Relaxed structures from a DFT study of Mn on Al's site at the intrinsic stacking fault on (111) in AlP (F-43m)

They can include metastable forms and reference structures, such as a clean host or a free molecule. Learned potentials proposed many of the starting structures, and made any amorphous part.

A guest at one site (Al95MnP96, charge -1, net moment 5 μB), relaxed in r2SCAN:
192
Lattice="11.6211 -6.7095 0 0 13.4189 0 0 0 25.3224" pbc="T T T"
P 5.811 -3.354 2.36
P 9.689 -3.357 2.357
P 0 0.001 2.415
P 3.869 -0.002 2.357
P 7.747 0.001 2.363
P 1.932 3.353 2.357
P 5.81 3.355 2.36
P 9.684 3.361 2.357
P 0 6.71 2.36
P 3.874 6.71 2.363
P 7.752 6.708 2.357
P 1.937 10.07 2.357
Al 7.752 -4.475 3.139
Al 5.804 -1.115 3.142
Al 9.685 -1.124 3.142
Al 3.869 2.234 3.139
Al 7.753 2.241 3.142
Al 1.936 5.585 3.142
Al 5.817 5.595 3.142
Al 0 8.952 3.139
Al 3.868 8.951 3.142
Al 1.919 -1.107 3.155
Al 0 2.217 3.155
Al 9.702 5.602 3.155
P 7.749 -4.473 5.52
P 1.947 -1.123 5.537
P 5.812 -1.119 5.522
P 9.685 -1.116 5.522
P 0 2.249 5.537
P 3.872 2.236 5.52
P 7.745 2.237 5.522
P 1.936 5.594 5.522
P 5.809 5.59 5.522
P 9.674 5.586 5.537
P 0 8.949 5.52
P 3.876 8.947 5.522
Al 9.687 -5.592 6.309
Al 3.878 -2.238 6.317
Al 7.749 -2.237 6.306
Al 1.934 1.117 6.309
Al 5.809 1.118 6.306
Al 9.684 1.121 6.306
Al 0 4.479 6.317
Al 3.872 4.473 6.306
Al 7.743 4.471 6.317
Al 1.937 7.831 6.306
Al 5.812 7.827 6.306
Al 0 11.186 6.309
P 9.684 -5.59 8.687
P 3.878 -2.238 8.692
P 7.748 -2.236 8.684
P 1.937 1.119 8.687
P 5.81 1.118 8.684
P 9.684 1.12 8.684
P 0 4.479 8.692
P 3.873 4.473 8.684
P 7.743 4.471 8.692
P 1.937 7.829 8.684
P 5.811 7.828 8.684
P 0 11.182 8.687
Al 5.814 -3.356 9.483
Al 9.685 -3.354 9.48
Al 0 0.001 9.48
Al 3.874 0 9.48
Al 7.747 0.001 9.478
Al 1.936 3.356 9.48
Al 5.807 3.354 9.483
Al 9.684 3.356 9.48
Al 0 6.714 9.483
Al 3.874 6.71 9.478
Al 7.747 6.71 9.48
Al 1.937 10.065 9.48
P 5.812 -3.355 11.863
P 9.684 -3.354 11.861
P 0 0.001 11.861
P 3.874 0.001 11.861
P 7.747 0.001 11.86
P 1.937 3.355 11.861
P 5.809 3.355 11.863
P 9.684 3.355 11.861
P 0 6.712 11.863
P 3.874 6.71 11.86
P 7.747 6.711 11.861
P 1.937 10.065 11.861
Al 9.684 -5.591 12.657
Al 3.874 -2.236 12.654
Al 7.748 -2.235 12.658
Al 1.936 1.119 12.657
Al 5.811 1.118 12.658
Al 9.683 1.119 12.658
Al 0 4.474 12.654
Al 3.873 4.474 12.658
Al 7.747 4.474 12.654
Al 1.938 7.829 12.658
Al 5.81 7.827 12.658
Al 0 11.183 12.657
P 9.685 -5.591 15.034
P 3.872 -2.235 15.031
P 7.747 -2.235 15.035
P 1.936 1.119 15.034
P 5.811 1.119 15.035
P 9.684 1.119 15.035
P 0 4.472 15.031
P 3.874 4.474 15.035
P 7.749 4.475 15.031
P 1.937 7.828 15.035
P 5.81 7.828 15.035
P 0 11.184 15.034
Al 5.808 -3.352 15.824
Al 9.685 -3.354 15.827
Al 0 0.001 15.83
Al 3.873 0 15.827
Al 7.747 0.001 15.829
Al 1.936 3.355 15.827
Al 5.813 3.357 15.824
Al 9.684 3.356 15.827
Al 0 6.707 15.824
Al 3.874 6.71 15.829
Al 7.748 6.71 15.827
Al 1.937 10.065 15.827
P 5.805 -3.351 18.19
P 9.685 -3.356 18.194
P 0 0.001 18.197
P 3.872 0.001 18.194
P 7.747 0.001 18.198
P 1.936 3.354 18.194
P 5.816 3.359 18.19
P 9.685 3.357 18.194
P 0 6.704 18.19
P 3.874 6.71 18.198
P 7.749 6.711 18.194
P 1.936 10.066 18.194
Al 7.741 -4.469 18.984
Al 1.936 -1.117 18.999
Al 5.808 -1.116 18.992
Al 9.684 -1.121 18.992
Al 0 2.236 18.999
Al 3.88 2.241 18.984
Al 7.75 2.239 18.992
Al 1.937 5.589 18.992
Al 5.813 5.594 18.992
Al 9.685 5.592 18.999
Al 0 8.94 18.984
Al 3.871 8.948 18.992
P 7.739 -4.467 21.343
P 3.882 2.242 21.343
P 0 8.937 21.343
P 1.932 -1.115 21.362
P 5.807 -1.115 21.36
P 9.684 -1.122 21.36
P 0 2.231 21.362
P 7.752 2.239 21.36
P 1.937 5.587 21.36
P 5.814 5.595 21.36
P 9.689 5.595 21.362
P 3.869 8.949 21.36
Al 9.671 -5.583 22.167
Al 3.866 -2.231 22.157
Al 7.742 -2.237 22.153
Al 1.95 1.127 22.167
Al 5.812 1.124 22.153
Al 9.688 1.115 22.153
Al 0 4.464 22.157
Al 3.879 4.472 22.153
Al 7.755 4.478 22.157
Al 1.933 7.825 22.153
Al 5.809 7.833 22.153
Al 0 11.168 22.167
P 9.645 -5.568 24.504
P 3.866 -2.231 24.525
P 7.737 -2.227 24.522
P 1.977 1.142 24.504
P 5.823 1.123 24.522
P 9.681 1.106 24.522
P 0 4.465 24.525
P 3.884 4.483 24.522
P 7.755 4.478 24.525
P 1.94 7.815 24.522
P 5.797 7.832 24.522
P 0 11.137 24.504
Al 9.67 -3.369 25.295
Al 5.802 -3.349 25.304
Mn 0 0.001 25.312
Al 3.867 0.02 25.295
Al 7.747 0.001 25.307
Al 1.951 3.341 25.295
Al 5.819 3.36 25.304
Al 9.704 3.351 25.295
Al 0 6.701 25.304
Al 3.874 6.71 25.307
Al 7.754 6.73 25.295
Al 1.917 10.061 25.296
